Relaxed structures: In0.5Ga0.5As0.5P0.5/In0.25Al0.75As0.375P0.625 on GaAs(001)

Each layer is strained to the substrate's lattice, and an alloy is one quasirandom cell.

A superlattice of the two layers (Al19As23Ga12In17P25), relaxed in r2SCAN:
96
Lattice="7.9917 0 0 0 7.9917 0 0 0 34.4751" pbc="T T T"
Ga 4.045 0.041 0.627
Ga 4.064 3.95 0.678
Ga 7.913 3.974 0.707
In 7.961 7.986 0.697
As 1.998 3.973 1.999
As 2.129 0.016 2.106
P 5.981 3.92 2.098
As 5.876 0.088 2.228
Ga 5.956 2.095 3.625
In 2.034 2.036 3.711
In 5.974 5.914 3.651
In 2.021 5.953 3.663
P 7.859 2.02 5.023
P 4.129 2.126 5.149
P 7.987 5.983 5.148
As 4.003 5.873 5.32
In 7.899 0.041 6.601
In 7.96 3.961 6.647
In 4.075 0.095 6.665
Ga 4.043 3.894 6.715
P 2.095 3.867 8.048
As 1.973 0.122 8.166
P 5.908 3.975 8.163
P 6.007 0.009 8.28
Ga 6.008 2.03 9.544
In 2.045 5.91 9.545
Ga 5.954 5.955 9.511
Ga 1.984 2.088 9.58
P 7.978 2.124 10.858
As 4.012 2.014 10.99
As 7.876 5.862 10.976
As 4.12 5.982 11.115
In 7.968 0.08 12.335
Ga 7.899 3.895 12.406
Ga 4.042 0.045 12.454
Ga 4.079 3.95 12.487
As 1.966 3.972 13.738
As 2.066 0.015 13.846
P 6.018 3.85 13.87
As 5.949 0.136 13.956
In 6.046 5.924 15.315
Ga 5.994 2.067 15.446
In 1.942 5.954 15.401
In 1.998 2.035 15.453
P 4.096 2.048 16.883
P 7.891 2.031 16.902
As 4.029 5.959 16.918
P 7.952 5.972 16.971
Al 7.938 0.019 18.201
Al 4.042 0.053 18.171
Al 4.027 3.957 18.293
Al 7.953 3.988 18.295
As 2.016 7.936 19.517
P 2.012 4.053 19.551
As 5.966 0.031 19.664
P 5.971 3.971 19.673
Al 2.051 5.957 20.963
Al 5.952 5.953 20.99
In 2.071 2.028 21.072
Al 5.92 2.044 21.085
As 0.005 5.983 22.289
As 7.897 2.008 22.461
As 4.008 5.985 22.485
P 4.095 2.01 22.612
Al 4.03 0.016 23.933
Al 4.028 3.983 23.946
In 7.961 4.051 24.005
In 7.959 7.937 23.984
P 2.118 4.086 25.335
P 2.115 7.906 25.328
P 5.875 0.004 25.441
P 5.872 3.996 25.445
Al 2.087 5.994 26.722
Al 5.908 5.994 26.73
In 2.028 2.001 26.772
Al 5.95 2.003 26.782
P 4.006 5.991 28.13
As 7.983 5.986 28.053
P 4.089 2.004 28.243
P 7.89 2.013 28.171
Al 7.955 0.016 29.463
Al 4.017 4.03 29.495
Al 7.957 3.988 29.515
Al 4.02 7.961 29.47
P 2.009 4.084 30.769
As 1.993 7.898 30.825
P 5.966 4.003 30.872
As 5.985 7.984 30.923
In 2.066 2.057 32.283
Al 5.93 2.06 32.266
Al 2.009 5.918 32.267
Al 5.985 5.928 32.264
As 7.887 2.093 33.681
As 7.979 5.876 33.657
As 4.016 5.968 33.718
P 4.108 2.017 33.772
